Relaxed structures from a DFT study of As on Si's site at the quadruple Shockley stacking fault (4,4) on (0001) in SiC (P63mc); 4H polytype

They can include metastable forms, forms that only their symmetry keeps from distorting, and reference structures, such as a clean host or a free molecule. Many lattices were held, and may come from another functional. Learned potentials proposed many of the starting structures, and made any amorphous part.

A periodic cell with the fault and a point defect at one site (1 As, 144 C and 143 Si atoms, charge +1), relaxed in r2SCAN:
288
Lattice="9.2277 -5.3276 0 0 10.6552 0 0 0 30.1986" pbc="T T T"
Si 4.614 -2.664 0.008
Si 7.69 -2.664 0.008
Si 0 0 0.008
Si 3.076 0 0.008
Si 6.152 0 0.008
Si 1.538 2.664 0.008
Si 4.614 2.663 0.008
Si 7.69 2.664 0.008
Si 0 5.327 0.008
Si 3.076 5.327 0.008
Si 6.152 5.327 0.008
Si 1.538 7.991 0.008
C 4.614 -2.664 1.901
C 7.69 -2.664 1.901
C 0 0 1.901
C 3.076 0 1.901
C 6.152 0 1.901
C 1.538 2.663 1.901
C 4.614 2.663 1.901
C 7.69 2.663 1.901
C 0 5.327 1.901
C 3.076 5.327 1.901
C 6.152 5.327 1.901
C 1.538 7.991 1.901
Si 6.152 -3.552 2.522
Si 1.538 -0.888 2.522
Si 4.614 -0.888 2.522
Si 7.69 -0.888 2.522
Si 0 1.775 2.522
Si 3.076 1.776 2.522
Si 6.152 1.776 2.522
Si 1.538 4.439 2.522
Si 4.614 4.439 2.522
Si 7.69 4.439 2.522
Si 0 7.103 2.522
Si 3.076 7.103 2.522
C 6.152 -3.552 4.411
C 1.538 -0.888 4.411
C 4.614 -0.888 4.411
C 7.69 -0.888 4.411
C 0 1.776 4.411
C 3.076 1.776 4.411
C 6.152 1.776 4.411
C 1.538 4.44 4.411
C 4.614 4.439 4.411
C 7.69 4.439 4.411
C 0 7.103 4.411
C 3.076 7.103 4.411
Si 7.69 -4.44 5.038
Si 3.076 -1.776 5.038
Si 6.152 -1.776 5.038
Si 1.538 0.888 5.038
Si 4.614 0.888 5.037
Si 7.69 0.888 5.038
Si 0 3.552 5.038
Si 3.076 3.552 5.037
Si 6.152 3.552 5.038
Si 1.538 6.215 5.038
Si 4.614 6.215 5.038
Si 0 8.879 5.038
C 7.69 -4.44 6.935
C 3.076 -1.776 6.934
C 6.152 -1.776 6.934
C 1.538 0.887 6.934
C 4.614 0.887 6.934
C 7.69 0.887 6.935
C 0 3.551 6.934
C 3.076 3.552 6.934
C 6.152 3.551 6.934
C 1.538 6.216 6.935
C 4.614 6.215 6.935
C 0 8.879 6.935
Si 6.152 -3.552 7.553
Si 1.538 -0.889 7.551
Si 4.614 -0.889 7.551
Si 7.69 -0.888 7.552
Si 0 1.775 7.551
Si 3.076 1.775 7.55
Si 6.152 1.775 7.551
Si 1.538 4.44 7.551
Si 4.614 4.44 7.551
Si 7.69 4.439 7.552
Si 0 7.103 7.553
Si 3.076 7.103 7.552
C 6.152 -3.552 9.446
C 1.538 -0.889 9.445
C 4.615 -0.889 9.445
C 7.691 -0.889 9.445
C 0 1.775 9.445
C 3.076 1.775 9.444
C 6.153 1.775 9.445
C 1.539 4.44 9.445
C 4.614 4.44 9.445
C 7.689 4.439 9.446
C 0 7.103 9.446
C 3.076 7.104 9.446
Si 4.615 -2.665 10.066
Si 7.69 -2.664 10.066
Si 3.076 -0.002 10.059
Si 6.154 -0.002 10.062
Si 1.537 2.664 10.059
Si 4.615 2.664 10.059
Si 7.69 2.663 10.065
Si 0 5.328 10.065
Si 3.076 5.329 10.062
Si 6.152 5.328 10.065
Si 9.226 5.326 10.062
Si 1.538 7.991 10.066
C 4.614 -2.664 11.961
C 7.69 -2.664 11.961
C 3.076 -0.001 11.959
C 6.155 -0.002 11.959
C 1.538 2.664 11.959
C 4.615 2.664 11.959
C 7.69 2.663 11.96
C 0.001 5.327 11.96
C 3.076 5.331 11.959
C 6.152 5.327 11.961
C 9.225 5.325 11.959
C 1.538 7.991 11.961
Si 7.688 -4.439 12.581
Si 6.153 -1.779 12.581
Si 9.225 -1.774 12.581
Si 1.533 0.885 12.552
Si 4.619 0.885 12.552
Si 7.693 0.888 12.58
Si 3.076 3.557 12.552
Si 6.155 3.553 12.581
Si 1.536 6.217 12.581
Si 4.616 6.217 12.581
Si 0 8.877 12.581
Si 3.076 8.875 12.581
C 3.076 -1.777 14.475
C 6.155 -1.777 14.472
C 1.504 0.868 14.459
C 4.649 0.868 14.459
C 7.692 0.886 14.472
C 0 3.552 14.475
C 3.076 3.592 14.459
C 6.153 3.552 14.475
C 9.225 3.551 14.472
C 1.539 6.218 14.473
C 4.614 6.218 14.473
C 7.688 6.213 14.473
Si 6.152 -3.552 15.11
Si 9.201 -3.542 15.116
Si 4.619 -0.916 15.116
Si 7.689 -0.887 15.111
As 3.076 1.776 15.107
Si 6.179 1.785 15.116
Si 7.692 4.44 15.111
Si 1.516 4.458 15.116
Si 4.636 4.458 15.116
Si 0 7.103 15.11
Si 3.076 7.101 15.111
Si 1.533 9.739 15.116
C 6.152 -3.552 17
C 4.614 -0.889 17.001
C 7.69 -0.888 17.001
C -0.001 1.777 17.001
C 3.076 1.776 17.043
C 6.153 1.777 17.001
C 1.537 4.44 17.001
C 4.616 4.44 17.001
C 7.69 4.439 17.001
C 0 7.103 17
C 3.076 7.104 17.001
C 1.538 9.766 17.001
Si 6.156 -1.779 17.635
Si 9.226 -1.774 17.637
Si 1.515 0.874 17.647
Si 4.638 0.874 17.647
Si 7.694 0.886 17.635
Si 9.224 3.549 17.634
Si 3.076 3.579 17.647
Si 6.155 3.553 17.637
Si 1.538 6.22 17.634
Si 4.615 6.22 17.635
Si 7.686 6.214 17.634
Si 3.076 8.876 17.637
C 7.69 -4.44 19.514
C 3.076 -1.776 19.515
C 6.152 -1.776 19.514
C 1.538 0.888 19.517
C 4.614 0.888 19.518
C 7.69 0.888 19.514
C 0 3.552 19.515
C 3.076 3.551 19.517
C 6.152 3.552 19.515
C 1.538 6.216 19.514
C 4.614 6.216 19.514
C 0 8.879 19.514
Si 4.615 -2.664 20.148
Si 7.69 -2.664 20.149
Si 7.691 2.663 20.149
Si 0 5.328 20.149
Si 6.152 5.328 20.149
Si 1.538 7.991 20.148
Si 3.076 -0.003 20.15
Si 6.156 -0.002 20.151
Si 1.536 2.665 20.15
Si 4.617 2.665 20.151
Si 3.076 5.331 20.15
Si 9.225 5.326 20.15
C 4.614 -2.664 22.028
C 7.69 -2.664 22.028
C 0 0 22.029
C 3.076 0 22.029
C 6.152 0 22.029
C 1.538 2.664 22.029
C 4.614 2.664 22.029
C 7.69 2.664 22.028
C 0 5.328 22.028
C 3.076 5.328 22.029
C 6.152 5.328 22.028
C 1.538 7.991 22.028
Si 6.152 -3.552 22.66
Si 1.538 -0.888 22.66
Si 4.614 -0.888 22.66
Si 7.691 -0.888 22.66
Si 0 1.776 22.661
Si 3.076 1.776 22.661
Si 6.153 1.776 22.661
Si 1.538 4.44 22.661
Si 4.614 4.44 22.66
Si 7.69 4.44 22.66
Si 0 7.104 22.66
Si 3.076 7.104 22.66
C 6.152 -3.552 24.541
C 1.538 -0.888 24.541
C 4.614 -0.888 24.541
C 7.69 -0.888 24.541
C 0 1.776 24.541
C 3.076 1.776 24.541
C 6.152 1.776 24.541
C 1.538 4.44 24.541
C 4.614 4.44 24.541
C 7.69 4.44 24.541
C 0 7.103 24.541
C 3.076 7.103 24.541
Si 7.69 -4.44 25.176
Si 3.076 -1.776 25.176
Si 6.152 -1.776 25.176
Si 1.538 0.888 25.176
Si 4.614 0.888 25.176
Si 7.69 0.888 25.176
Si 0 3.552 25.176
Si 3.076 3.552 25.176
Si 6.152 3.552 25.176
Si 1.538 6.216 25.176
Si 4.614 6.216 25.176
Si 0 8.879 25.176
C 7.69 -4.44 27.065
C 3.076 -1.776 27.065
C 6.152 -1.776 27.065
C 1.538 0.888 27.065
C 4.614 0.888 27.065
C 7.69 0.888 27.065
C 0 3.552 27.065
C 3.076 3.552 27.065
C 6.152 3.552 27.065
C 1.538 6.215 27.065
C 4.614 6.215 27.065
C 0 8.879 27.065
Si 6.152 -3.552 27.691
Si 1.538 -0.888 27.691
Si 4.614 -0.888 27.691
Si 7.69 -0.888 27.691
Si 0 1.776 27.691
Si 3.076 1.776 27.691
Si 6.152 1.776 27.691
Si 1.538 4.44 27.691
Si 4.614 4.439 27.691
Si 7.69 4.44 27.691
Si 0 7.103 27.691
Si 3.076 7.103 27.691
C 6.152 -3.552 29.575
C 1.538 -0.888 29.576
C 4.614 -0.888 29.576
C 7.69 -0.888 29.576
C 0 1.776 29.575
C 3.076 1.776 29.576
C 6.152 1.776 29.576
C 1.538 4.439 29.576
C 4.614 4.439 29.576
C 7.69 4.439 29.576
C 0 7.103 29.575
C 3.076 7.103 29.575

A periodic cell with the fault and a point defect at one site (1 As, 144 C and 143 Si atoms, charge +1), relaxed in r2SCAN:
288
Lattice="9.2277 -5.3276 0 0 10.6552 0 0 0 30.1986" pbc="T T T"
Si 4.614 -2.665 0.01
Si 7.69 -2.665 0.01
Si 0 -0.001 0.01
Si 3.076 -0.001 0.01
Si 6.152 -0.001 0.01
Si 1.538 2.663 0.01
Si 4.614 2.663 0.01
Si 7.69 2.663 0.01
Si 0 5.327 0.01
Si 3.076 5.327 0.01
Si 6.152 5.327 0.01
Si 1.538 7.99 0.01
C 4.614 -2.665 1.901
C 7.69 -2.665 1.901
C 0 -0.001 1.901
C 3.076 -0.001 1.901
C 6.152 -0.001 1.901
C 1.538 2.663 1.901
C 4.614 2.663 1.901
C 7.69 2.663 1.901
C 0 5.327 1.901
C 3.076 5.327 1.901
C 6.152 5.327 1.901
C 1.538 7.99 1.901
Si 6.152 -3.553 2.525
Si 1.538 -0.889 2.525
Si 4.614 -0.889 2.525
Si 7.69 -0.889 2.525
Si 0 1.775 2.525
Si 3.076 1.775 2.525
Si 6.152 1.775 2.525
Si 1.538 4.439 2.525
Si 4.614 4.439 2.525
Si 7.69 4.439 2.525
Si 0 7.102 2.525
Si 3.076 7.102 2.525
C 6.152 -3.553 4.411
C 1.538 -0.889 4.411
C 4.614 -0.889 4.411
C 7.69 -0.889 4.411
C 0 1.775 4.411
C 3.076 1.775 4.411
C 6.152 1.775 4.411
C 1.538 4.439 4.411
C 4.614 4.439 4.411
C 7.69 4.439 4.411
C 0 7.103 4.411
C 3.076 7.103 4.411
Si 7.69 -4.441 5.04
Si 3.076 -1.777 5.04
Si 6.152 -1.777 5.04
Si 1.538 0.887 5.04
Si 4.614 0.887 5.04
Si 7.69 0.887 5.04
Si 0 3.551 5.04
Si 3.076 3.551 5.04
Si 6.152 3.551 5.04
Si 1.538 6.215 5.04
Si 4.614 6.215 5.04
Si 0 8.879 5.04
C 7.69 -4.44 6.935
C 3.076 -1.777 6.935
C 6.152 -1.777 6.935
C 1.538 0.887 6.935
C 4.614 0.887 6.935
C 7.69 0.887 6.934
C 0 3.551 6.935
C 3.076 3.551 6.935
C 6.152 3.551 6.935
C 1.538 6.215 6.935
C 4.614 6.215 6.935
C 0 8.879 6.935
Si 6.152 -3.552 7.554
Si 1.538 -0.889 7.554
Si 4.614 -0.889 7.554
Si 7.69 -0.889 7.554
Si 0 1.775 7.554
Si 3.076 1.775 7.554
Si 6.152 1.775 7.554
Si 1.538 4.439 7.554
Si 4.614 4.439 7.554
Si 7.69 4.439 7.554
Si 0 7.103 7.554
Si 3.076 7.103 7.554
C 6.152 -3.553 9.446
C 1.538 -0.889 9.446
C 4.614 -0.889 9.446
C 7.69 -0.889 9.446
C 0 1.775 9.446
C 3.076 1.775 9.446
C 6.152 1.775 9.446
C 1.538 4.439 9.446
C 4.614 4.439 9.446
C 7.69 4.439 9.446
C 0 7.103 9.446
C 3.076 7.103 9.446
Si 4.614 -2.665 10.066
Si 7.69 -2.665 10.065
Si 0 -0.001 10.065
Si 3.076 -0.001 10.066
Si 6.152 -0.001 10.066
Si 1.538 2.663 10.066
Si 4.615 2.663 10.065
Si 7.69 2.663 10.066
Si 0 5.327 10.066
Si 3.076 5.327 10.066
Si 6.152 5.327 10.066
Si 1.538 7.99 10.065
C 4.615 -2.665 11.96
C 7.69 -2.664 11.96
C 0 -0.001 11.961
C 3.077 -0.001 11.961
C 6.153 -0.001 11.96
C 1.538 2.663 11.961
C 4.615 2.663 11.96
C 7.69 2.663 11.96
C 0.001 5.328 11.96
C 3.076 5.328 11.96
C 6.152 5.327 11.96
C 1.538 7.991 11.96
Si 6.152 -1.776 12.579
Si 1.538 0.887 12.574
Si 4.617 0.887 12.576
Si 7.69 0.887 12.579
Si -0.001 3.553 12.576
Si 3.077 3.553 12.576
Si 6.153 3.551 12.579
Si 1.538 6.215 12.579
Si 4.614 6.215 12.579
Si 7.688 6.215 12.576
Si -0.001 8.877 12.576
Si 3.078 8.877 12.576
C 6.152 -1.776 14.473
C 1.538 0.887 14.481
C 4.617 0.887 14.472
C 7.69 0.887 14.473
C 9.227 3.549 14.472
C 0 3.554 14.472
C 3.077 3.554 14.472
C 6.153 3.551 14.473
C 1.539 6.214 14.473
C 4.614 6.215 14.473
C 7.688 6.214 14.472
C 3.078 8.877 14.472
Si 6.15 -3.551 15.098
Si 9.221 -3.548 15.073
Si 4.616 -0.889 15.098
Si 7.688 -0.887 15.098
Si 3.084 1.78 15.073
Si 6.155 1.776 15.098
Si 1.539 4.441 15.098
Si 4.617 4.441 15.098
Si 7.689 4.438 15.098
Si 0 7.1 15.098
Si 3.077 7.1 15.098
Si 1.539 9.758 15.073
C 6.151 -3.551 16.996
C 9.197 -3.534 16.987
C 4.615 -0.889 16.998
C 7.688 -0.888 16.996
C 3.108 1.793 16.987
C 6.154 1.777 16.996
C 1.539 4.44 16.998
C 4.617 4.439 16.996
C 7.69 4.438 16.997
C 0.001 7.101 16.996
C 3.076 7.101 16.996
C 1.539 9.73 16.987
Si 6.155 -1.778 17.628
Si 9.224 -1.748 17.633
As 1.539 0.887 17.632
Si 4.641 0.876 17.633
Si 7.69 0.887 17.626
Si 6.15 3.55 17.628
Si 9.205 3.533 17.633
Si 3.081 3.58 17.633
Si 1.539 6.218 17.628
Si 4.614 6.215 17.626
Si 7.663 6.204 17.633
Si 3.1 8.861 17.633
C 3.078 -1.777 19.513
C 6.153 -1.777 19.511
C 4.616 0.887 19.513
C 7.69 0.887 19.511
C 0.001 3.552 19.513
C 3.077 3.552 19.513
C 6.152 3.55 19.511
C 1.539 6.216 19.511
C 4.615 6.215 19.511
C 7.69 6.214 19.513
C 0 8.878 19.513
C 1.539 0.887 19.558
Si 4.619 -2.668 20.148
Si 7.688 -2.663 20.148
Si 6.157 -0.003 20.148
Si 4.617 2.664 20.148
Si 7.686 2.66 20.148
Si 0 5.332 20.148
Si 3.077 5.332 20.148
Si 6.148 5.324 20.148
Si 1.539 7.988 20.148
Si 3.101 -0.015 20.162
Si 1.539 2.691 20.162
Si 9.205 5.313 20.162
C 4.615 -2.665 22.028
C 7.691 -2.665 22.028
C 0.001 -0.001 22.032
C 3.077 -0.001 22.032
C 6.153 -0.001 22.028
C 1.539 2.663 22.032
C 4.615 2.663 22.028
C 7.69 2.663 22.028
C 0.001 5.327 22.028
C 3.077 5.327 22.028
C 6.153 5.326 22.028
C 1.539 7.991 22.028
Si 6.153 -3.553 22.661
Si 9.226 -3.551 22.664
Si 4.618 -0.891 22.664
Si 7.691 -0.888 22.662
Si 3.079 1.777 22.664
Si 6.153 1.775 22.661
Si 1.539 4.443 22.664
Si 4.615 4.439 22.661
Si 7.687 4.437 22.664
Si 0.001 7.103 22.661
Si 3.077 7.103 22.662
Si 1.539 9.763 22.664
C 6.153 -3.553 24.541
C 1.539 -0.889 24.542
C 4.615 -0.889 24.542
C 7.691 -0.889 24.541
C 0.001 1.775 24.542
C 3.077 1.775 24.542
C 6.153 1.775 24.541
C 1.539 4.439 24.542
C 4.615 4.439 24.541
C 7.69 4.439 24.542
C 0.001 7.103 24.541
C 3.077 7.103 24.541
Si 7.69 -4.441 25.178
Si 3.077 -1.777 25.178
Si 6.153 -1.777 25.178
Si 1.539 0.887 25.179
Si 4.615 0.887 25.178
Si 7.691 0.887 25.178
Si 0.001 3.551 25.178
Si 3.077 3.551 25.178
Si 6.152 3.55 25.178
Si 1.539 6.215 25.178
Si 4.615 6.214 25.178
Si 0.001 8.878 25.178
C 7.69 -4.441 27.065
C 3.076 -1.777 27.065
C 6.152 -1.777 27.065
C 1.538 0.887 27.065
C 4.614 0.887 27.065
C 7.69 0.887 27.065
C 0.001 3.551 27.065
C 3.076 3.551 27.065
C 6.152 3.551 27.065
C 1.538 6.215 27.065
C 4.614 6.215 27.065
C 0 8.878 27.065
Si 6.152 -3.553 27.693
Si 1.538 -0.889 27.693
Si 4.615 -0.889 27.693
Si 7.69 -0.889 27.693
Si 0 1.775 27.693
Si 3.077 1.775 27.693
Si 6.152 1.775 27.693
Si 1.539 4.439 27.693
Si 4.614 4.439 27.693
Si 7.69 4.439 27.693
Si 0.001 7.102 27.693
Si 3.076 7.102 27.693
C 6.152 -3.553 29.576
C 1.538 -0.889 29.576
C 4.614 -0.889 29.576
C 7.69 -0.889 29.576
C 0 1.775 29.576
C 3.076 1.775 29.576
C 6.152 1.775 29.576
C 1.538 4.439 29.576
C 4.614 4.439 29.576
C 7.69 4.439 29.576
C 0 7.102 29.576
C 3.076 7.102 29.576

A periodic cell with the fault and a point defect at one site (1 As, 144 C and 143 Si atoms, charge +1), relaxed in r2SCAN:
288
Lattice="9.2277 -5.3276 0 0 10.6552 0 0 0 30.1986" pbc="T T T"
Si 4.614 -2.664 0.005
Si 7.69 -2.664 0.005
Si 0 0 0.005
Si 3.076 0 0.005
Si 6.152 0 0.005
Si 1.538 2.664 0.005
Si 4.614 2.664 0.005
Si 7.69 2.664 0.005
Si 0 5.328 0.005
Si 3.076 5.328 0.005
Si 6.152 5.328 0.005
Si 1.538 7.991 0.005
C 4.614 -2.664 1.9
C 7.69 -2.664 1.9
C 0 0 1.9
C 3.076 0 1.9
C 6.152 0 1.9
C 1.538 2.664 1.9
C 4.614 2.664 1.9
C 7.69 2.664 1.9
C 0 5.328 1.9
C 3.076 5.328 1.9
C 6.152 5.328 1.9
C 1.538 7.991 1.9
Si 6.152 -3.552 2.52
Si 1.538 -0.888 2.519
Si 4.614 -0.888 2.519
Si 7.69 -0.888 2.52
Si 0 1.776 2.519
Si 3.076 1.776 2.519
Si 6.152 1.776 2.519
Si 1.538 4.44 2.519
Si 4.614 4.44 2.52
Si 7.69 4.44 2.519
Si 0 7.104 2.519
Si 3.076 7.103 2.519
C 6.152 -3.552 4.41
C 1.538 -0.888 4.41
C 4.614 -0.888 4.41
C 7.69 -0.888 4.41
C 0 1.776 4.41
C 3.076 1.776 4.41
C 6.152 1.776 4.41
C 1.538 4.44 4.41
C 4.614 4.44 4.41
C 7.69 4.44 4.41
C 0 7.104 4.41
C 3.076 7.104 4.41
Si 7.689 -4.44 5.035
Si 3.076 -1.776 5.035
Si 6.152 -1.776 5.035
Si 1.538 0.888 5.034
Si 4.614 0.888 5.035
Si 7.69 0.888 5.036
Si 0 3.552 5.035
Si 3.076 3.552 5.035
Si 6.152 3.552 5.035
Si 1.538 6.216 5.035
Si 4.614 6.216 5.036
Si 0 8.879 5.035
C 7.689 -4.44 6.933
C 3.076 -1.776 6.934
C 6.153 -1.776 6.934
C 1.538 0.888 6.933
C 4.614 0.887 6.934
C 7.69 0.888 6.934
C 0 3.552 6.934
C 3.076 3.552 6.934
C 6.151 3.551 6.934
C 1.538 6.217 6.934
C 4.614 6.215 6.934
C -0.001 8.879 6.934
Si 9.226 -3.551 7.545
Si 4.615 -0.889 7.548
Si 3.077 1.776 7.545
Si 1.538 4.442 7.548
Si 7.688 4.439 7.548
Si 1.538 9.766 7.545
Si 6.151 -3.552 7.551
Si 7.69 -0.888 7.551
Si 6.152 1.776 7.551
Si 4.614 4.44 7.551
Si 0 7.103 7.551
Si 3.076 7.103 7.551
C 6.152 -3.553 9.445
C 1.538 -0.889 9.444
C 4.617 -0.89 9.445
C 7.69 -0.888 9.445
C -0.001 1.776 9.444
C 3.076 1.776 9.444
C 6.151 1.775 9.445
C 1.538 4.443 9.445
C 4.613 4.439 9.445
C 7.686 4.437 9.444
C 0 7.103 9.446
C 3.076 7.104 9.445
Si 3.081 -0.003 10.039
Si 1.538 2.67 10.038
Si 9.222 5.324 10.038
Si 7.686 -2.662 10.066
Si 6.154 0.001 10.067
Si 9.226 0.001 10.067
Si 4.617 2.665 10.066
Si 7.689 2.661 10.067
Si 3.078 5.329 10.067
Si 6.149 5.328 10.067
Si 1.538 7.987 10.066
Si 4.614 7.989 10.067
C 3.111 -0.02 11.946
C 1.538 2.703 11.946
C 9.193 5.307 11.946
C 4.616 -2.665 11.959
C 7.689 -2.664 11.961
C 6.154 -0.002 11.959
C 4.615 2.664 11.961
C 7.687 2.662 11.959
C 0.001 5.33 11.959
C 3.075 5.33 11.959
C 6.15 5.325 11.959
C 1.538 7.99 11.961
Si 6.149 -1.775 12.593
Si 9.205 -1.758 12.597
As 1.538 0.887 12.589
Si 4.641 0.898 12.597
Si 7.69 0.888 12.591
Si 9.223 3.522 12.597
Si 3.099 3.569 12.597
Si 6.154 3.553 12.593
Si 1.538 6.213 12.593
Si 4.614 6.215 12.591
Si 7.662 6.226 12.597
Si 3.08 8.85 12.597
C 7.689 -4.44 14.476
C 3.076 -1.777 14.476
C 6.151 -1.776 14.476
C 1.538 0.887 14.517
C 4.615 0.887 14.476
C 7.69 0.887 14.475
C 0 3.552 14.476
C 3.077 3.551 14.476
C 6.153 3.552 14.476
C 1.538 6.214 14.476
C 4.614 6.215 14.475
C 0 8.878 14.476
Si 9.205 -3.539 15.128
Si 4.616 -0.89 15.116
Si 7.686 -0.886 15.116
Si 3.098 1.788 15.129
Si 6.156 1.777 15.116
Si 1.538 4.441 15.117
Si 4.618 4.442 15.116
Si 7.688 4.438 15.116
Si -0.001 7.098 15.116
Si 3.076 7.098 15.116
Si 6.147 7.105 15.116
Si 1.538 9.741 15.129
C 6.152 -3.553 17.002
C 1.538 -0.889 17.005
C 4.614 -0.889 17.002
C 7.69 -0.888 17.002
C 0 1.775 17.004
C 3.076 1.775 17.005
C 6.152 1.775 17.002
C 1.538 4.439 17.002
C 4.614 4.439 17.002
C 7.69 4.439 17.002
C 0 7.103 17.002
C 3.076 7.103 17.002
Si 3.079 -1.778 17.636
Si 6.152 -1.777 17.634
Si 1.538 0.887 17.637
Si 4.617 0.886 17.636
Si 7.69 0.887 17.634
Si 9.225 3.549 17.636
Si 0 3.554 17.636
Si 3.076 3.554 17.636
Si 6.152 3.551 17.634
Si 1.538 6.215 17.634
Si 4.614 6.215 17.634
Si 7.687 6.214 17.636
C 7.69 -4.44 19.514
C 3.076 -1.777 19.514
C 6.152 -1.777 19.514
C 1.538 0.887 19.514
C 4.614 0.887 19.514
C 7.69 0.887 19.514
C 0 3.551 19.514
C 3.076 3.551 19.514
C 6.152 3.551 19.514
C 1.538 6.215 19.514
C 4.614 6.215 19.514
C 0 8.879 19.514
Si 4.614 -2.665 20.146
Si 7.689 -2.664 20.147
Si 3.077 -0.001 20.147
Si 6.152 -0.001 20.146
Si 1.538 2.664 20.147
Si 4.614 2.663 20.146
Si 7.689 2.663 20.146
Si 0 5.327 20.147
Si 3.076 5.327 20.146
Si 6.151 5.327 20.146
Si 1.538 7.99 20.146
Si 0 10.654 20.147
C 4.614 -2.664 22.028
C 7.69 -2.664 22.028
C 0 -0.001 22.028
C 3.076 0 22.028
C 6.152 -0.001 22.028
C 1.538 2.663 22.028
C 4.614 2.663 22.028
C 7.69 2.663 22.028
C 0 5.327 22.028
C 3.076 5.327 22.028
C 6.152 5.327 22.028
C 1.538 7.991 22.028
Si 6.151 -3.552 22.658
Si 1.538 -0.889 22.658
Si 4.614 -0.888 22.658
Si 7.689 -0.888 22.658
Si 0 1.775 22.658
Si 3.076 1.776 22.658
Si 6.152 1.775 22.658
Si 1.538 4.439 22.658
Si 4.614 4.439 22.658
Si 7.689 4.439 22.658
Si 0 7.103 22.658
Si 3.076 7.103 22.657
C 6.151 -3.552 24.54
C 1.538 -0.888 24.541
C 4.614 -0.888 24.54
C 7.689 -0.888 24.54
C 0 1.776 24.541
C 3.076 1.776 24.541
C 6.152 1.776 24.54
C 1.538 4.439 24.541
C 4.614 4.439 24.54
C 7.69 4.439 24.541
C 0 7.103 24.54
C 3.076 7.103 24.54
Si 7.689 -4.44 25.173
Si 3.076 -1.776 25.173
Si 6.152 -1.776 25.173
Si 1.538 0.888 25.173
Si 4.614 0.888 25.173
Si 7.689 0.888 25.173
Si 0 3.552 25.173
Si 3.076 3.552 25.173
Si 6.151 3.551 25.173
Si 1.538 6.215 25.173
Si 4.614 6.215 25.173
Si 0 8.879 25.173
C 7.689 -4.44 27.064
C 3.076 -1.776 27.064
C 6.152 -1.776 27.064
C 1.538 0.888 27.064
C 4.614 0.888 27.064
C 7.689 0.888 27.064
C 0 3.552 27.064
C 3.076 3.552 27.064
C 6.152 3.552 27.064
C 1.538 6.215 27.064
C 4.614 6.215 27.064
C 0 8.879 27.064
Si 6.151 -3.552 27.688
Si 1.538 -0.888 27.688
Si 4.614 -0.888 27.688
Si 7.689 -0.888 27.688
Si 0 1.776 27.688
Si 3.076 1.776 27.688
Si 6.152 1.776 27.688
Si 1.538 4.44 27.688
Si 4.614 4.44 27.688
Si 7.69 4.44 27.688
Si 0 7.103 27.688
Si 3.076 7.103 27.688
C 6.152 -3.552 29.575
C 1.538 -0.888 29.575
C 4.614 -0.888 29.575
C 7.69 -0.888 29.575
C 0 1.776 29.575
C 3.076 1.776 29.575
C 6.152 1.776 29.575
C 1.538 4.44 29.575
C 4.614 4.44 29.575
C 7.69 4.44 29.575
C 0 7.103 29.575
C 3.076 7.103 29.575
